Relaxed crystal structures

SrZnO2 (Cmcm), relaxed in r2SCAN:
{"group": "Cmcm", "cell": {"a": 3.346, "b": 11.393, "c": 5.782}, "sites": [["Sr", "4c", 0, 0.3799, 0.25], ["Zn", "4c", 0, 0.1171, 0.25], ["O", "4a", 0, 0, 0], ["O", "4c", 0, 0.7089, 0.25]]}

CaZnO2 (Cmc21), relaxed in r2SCAN:
{"group": "Cmc2_1", "cell": {"a": 3.179, "b": 10.926, "c": 5.631}, "sites": [["Ca", "4a", 0, 0.3884, 0.28], ["Zn", "4a", 0, 0.1281, 0.2691], ["O", "4a", 0, 0.0046, 0.5198], ["O", "4a", 0, 0.7272, 0.2082]]}

BaCaZn2O4 (Cm), relaxed in r2SCAN:
{"group": "Cm", "cell": {"a": 11.453, "b": 3.337, "c": 5.838, "beta": 91.27}, "sites": [["Ba", "2a", 0.368, 0, 0.238], ["Ca", "2a", 0.6102, 0, 0.7708], ["Zn", "2a", 0.1039, 0, 0.2491], ["Zn", "2a", 0.8738, 0, 0.734], ["O", "2a", 0.9938, 0, -0.0207], ["O", "2a", 0.0045, 0, 0.5146], ["O", "2a", 0.6882, 0, 0.1967], ["O", "2a", 0.2771, 0, 0.726]]}

SrZn2O3 (Imm2), relaxed in r2SCAN:
{"group": "Imm2", "cell": {"a": 3.24, "b": 9.717, "c": 5.031}, "sites": [["Sr", "2a", 0, 0, 0], ["Zn", "4d", 0, 0.3146, 0.0158], ["O", "2b", 0, 0.5, 0.138], ["O", "4d", 0, 0.2991, 0.6222]]}

BaZn3O4 (Cmc21), relaxed in r2SCAN:
{"group": "Cmc2_1", "cell": {"a": 3.352, "b": 25.705, "c": 5.004}, "sites": [["Ba", "4a", 0, 0.1534, 0.01], ["Zn", "4a", 0, 0.031, -0.0108], ["Zn", "4a", 0, 0.5777, 0.501], ["Zn", "4a", 0, 0.7237, 0.501], ["O", "4a", 0, 0.0421, 0.3845], ["O", "4a", 0, 0.5695, 0.8949], ["O", "4a", 0, 0.6512, 0.41], ["O", "4a", 0, 0.7377, 0.8918]]}

BaZn3O4 (Cmcm), relaxed in r2SCAN:
{"group": "Cmcm", "cell": {"a": 3.491, "b": 26.828, "c": 4.362}, "sites": [["Ba", "4c", 0, 0.1535, 0.25], ["Zn", "4c", 0, 0.0337, 0.25], ["Zn", "4c", 0, 0.4226, 0.25], ["Zn", "4c", 0, 0.2745, 0.25], ["O", "4c", 0, 0.9596, 0.25], ["O", "4c", 0, 0.5713, 0.25], ["O", "4c", 0, 0.3481, 0.25], ["O", "4c", 0, 0.7365, 0.25]]}

Ba2Zn5O7 (Cmc21), relaxed in r2SCAN:
{"group": "Cmc2_1", "cell": {"a": 3.37, "b": 45.99, "c": 4.938}, "sites": [["Ba", "4a", 0, 0.0858, 0.01], ["Ba", "4a", 0, 0.6949, 0.5081], ["Zn", "4a", 0, 0.0174, -0.0084], ["Zn", "4a", 0, 0.5436, 0.5028], ["Zn", "4a", 0, 0.6257, 0.5028], ["Zn", "4a", 0, 0.1545, 0.0025], ["Zn", "4a", 0, 0.236, 0.003], ["O", "4a", 0, 0.0237, 0.3921], ["O", "4a", 0, 0.5389, 0.9022], ["O", "4a", 0, 0.5849, 0.4171], ["O", "4a", 0, 0.633, 0.9004], ["O", "4a", 0, 0.1474, 0.4002], ["O", "4a", 0, 0.1952, 0.9149], ["O", "4a", 0, 0.2424, 0.4021]]}

Ba3Zn7O10 (Cmc21), relaxed in r2SCAN:
{"group": "Cmc2_1", "cell": {"a": 3.38, "b": 66.346, "c": 4.896}, "sites": [["Ba", "4a", 0, 0.0596, 0.01], ["Ba", "4a", 0, 0.6355, 0.5083], ["Ba", "4a", 0, 0.2119, 0.0085], ["Zn", "4a", 0, 0.0121, -0.0061], ["Zn", "4a", 0, 0.5303, 0.5045], ["Zn", "4a", 0, 0.5874, 0.5042], ["Zn", "4a", 0, 0.1073, 0.004], ["Zn", "4a", 0, 0.164, 0.0044], ["Zn", "4a", 0, 0.6835, 0.5044], ["Zn", "4a", 0, 0.7402, 0.5043], ["O", "4a", 0, 0.0164, 0.3984], ["O", "4a", 0, 0.527, 0.908], ["O", "4a", 0, 0.559, 0.4223], ["O", "4a", 0, 0.5924, 0.9058], ["O", "4a", 0, 0.1024, 0.4058], ["O", "4a", 0, 0.1356, 0.9201], ["O", "4a", 0, 0.1684, 0.4073], ["O", "4a", 0, 0.679, 0.9073], ["O", "4a", 0, 0.7118, 0.4207], ["O", "4a", 0, 0.7448, 0.9068]]}

BaZn3O4 (Cmc21), relaxed in HSEsol:
{"group": "Cmc2_1", "cell": {"a": 3.313, "b": 25.473, "c": 4.98}, "sites": [["Ba", "4a", 0, 0.1535, 0.01], ["Zn", "4a", 0, 0.0314, -0.0116], ["Zn", "4a", 0, 0.5779, 0.4992], ["Zn", "4a", 0, 0.7238, 0.4994], ["O", "4a", 0, 0.0418, 0.3828], ["O", "4a", 0, 0.5703, 0.8924], ["O", "4a", 0, 0.6513, 0.4043], ["O", "4a", 0, 0.7373, 0.8895]]}

Ba3Zn7O10 (Pmmm), relaxed in r2SCAN:
{"group": "Pmmm", "cell": {"a": 3.47, "b": 4.265, "c": 17.435}, "sites": [["Ba", "2q", 0, 0, 0.1983], ["Ba", "1h", 0.5, 0.5, 0.5], ["Zn", "1a", 0, 0, 0], ["Zn", "2t", 0.5, 0.5, 0.0805], ["Zn", "2t", 0.5, 0.5, 0.3105], ["Zn", "2q", 0, 0, 0.386], ["O", "1e", 0, 0.5, 0], ["O", "2s", 0.5, 0, 0.0776], ["O", "2t", 0.5, 0.5, 0.1951], ["O", "2s", 0.5, 0, 0.3268], ["O", "2r", 0, 0.5, 0.3704], ["O", "1c", 0, 0, 0.5]]}

Ba3Zn7O10 (Pnnm), relaxed in r2SCAN:
{"group": "Pnnm", "cell": {"a": 66.75, "b": 4.816, "c": 3.394}, "sites": [["Ba", "4g", 0.0599, 0.796, 0], ["Ba", "4g", 0.3644, 0.7928, 0], ["Ba", "4g", 0.2119, 0.7921, 0], ["Zn", "4g", 0.0126, 0.7731, 0], ["Zn", "4g", 0.4695, 0.7921, 0], ["Zn", "4g", 0.4123, 0.7921, 0], ["Zn", "4g", 0.1074, 0.7916, 0], ["Zn", "4g", 0.1641, 0.791, 0], ["Zn", "4g", 0.3165, 0.7908, 0], ["Zn", "4g", 0.2597, 0.7904, 0], ["O", "4g", 0.0166, 0.204, 0], ["O", "4g", 0.4727, 0.2065, 0], ["O", "4g", 0.4407, 0.7187, 0], ["O", "4g", 0.4074, 0.202, 0], ["O", "4g", 0.1027, 0.2017, 0], ["O", "4g", 0.1358, 0.7152, 0], ["O", "4g", 0.1685, 0.2022, 0], ["O", "4g", 0.3209, 0.202, 0], ["O", "4g", 0.2881, 0.715, 0], ["O", "4g", 0.2552, 0.2013, 0]]}

Ba2Zn5O7 (Cmc21), relaxed in r2SCAN:
{"group": "Cmc2_1", "cell": {"a": 3.449, "b": 41.073, "c": 5.641}, "sites": [["Ba", "4a", 0, 0.6035, 0.9402], ["Ba", "4a", 0, 0.678, 0.44], ["Zn", "4a", 0, 0.0221, -0.0047], ["Zn", "4a", 0, 0.5394, 0.5028], ["Zn", "4a", 0, 0.1078, 0.4378], ["Zn", "4a", 0, 0.1736, 0.9378], ["Zn", "4a", 0, 0.7419, 0.0032], ["O", "4a", 0, 0.0233, 0.3602], ["O", "4a", 0, 0.5402, 0.8636], ["O", "4a", 0, 0.5867, 0.4294], ["O", "4a", 0, 0.1414, 0.1921], ["O", "4a", 0, 0.14, 0.6919], ["O", "4a", 0, 0.6946, 0.9302], ["O", "4a", 0, 0.7416, 0.3636]]}

Ba2Zn5O7 (Pmn21), relaxed in r2SCAN:
{"group": "Pmn2_1", "cell": {"a": 3.373, "b": 46.043, "c": 4.925}, "sites": [["Ba", "2a", 0, 0.1166, 0.01], ["Ba", "2a", 0, 0.7746, 0.0072], ["Ba", "2a", 0, 0.3354, 0.0072], ["Ba", "2a", 0, 0.5549, 0.0071], ["Zn", "2a", 0, 0.0118, 0.4918], ["Zn", "2a", 0, 0.0486, 0.9947], ["Zn", "2a", 0, 0.9262, 0.0036], ["Zn", "2a", 0, 0.8439, 0.0024], ["Zn", "2a", 0, 0.185, 0.002], ["Zn", "2a", 0, 0.2664, 0.0022], ["Zn", "2a", 0, 0.7055, 0.0022], ["Zn", "2a", 0, 0.6239, 0.0019], ["Zn", "2a", 0, 0.4043, 0.0019], ["Zn", "2a", 0, 0.4859, 0.0018], ["O", "2a", 0, 0.0078, 0.8931], ["O", "2a", 0, 0.0534, 0.3977], ["O", "2a", 0, 0.9301, 0.4061], ["O", "2a", 0, 0.8848, 0.9192], ["O", "2a", 0, 0.8364, 0.4008], ["O", "2a", 0, 0.1778, 0.4007], ["O", "2a", 0, 0.2257, 0.9154], ["O", "2a", 0, 0.2728, 0.4027], ["O", "2a", 0, 0.7119, 0.4026], ["O", "2a", 0, 0.6647, 0.9161], ["O", "2a", 0, 0.6173, 0.402], ["O", "2a", 0, 0.3977, 0.4019], ["O", "2a", 0, 0.4451, 0.9157], ["O", "2a", 0, 0.4925, 0.402]]}
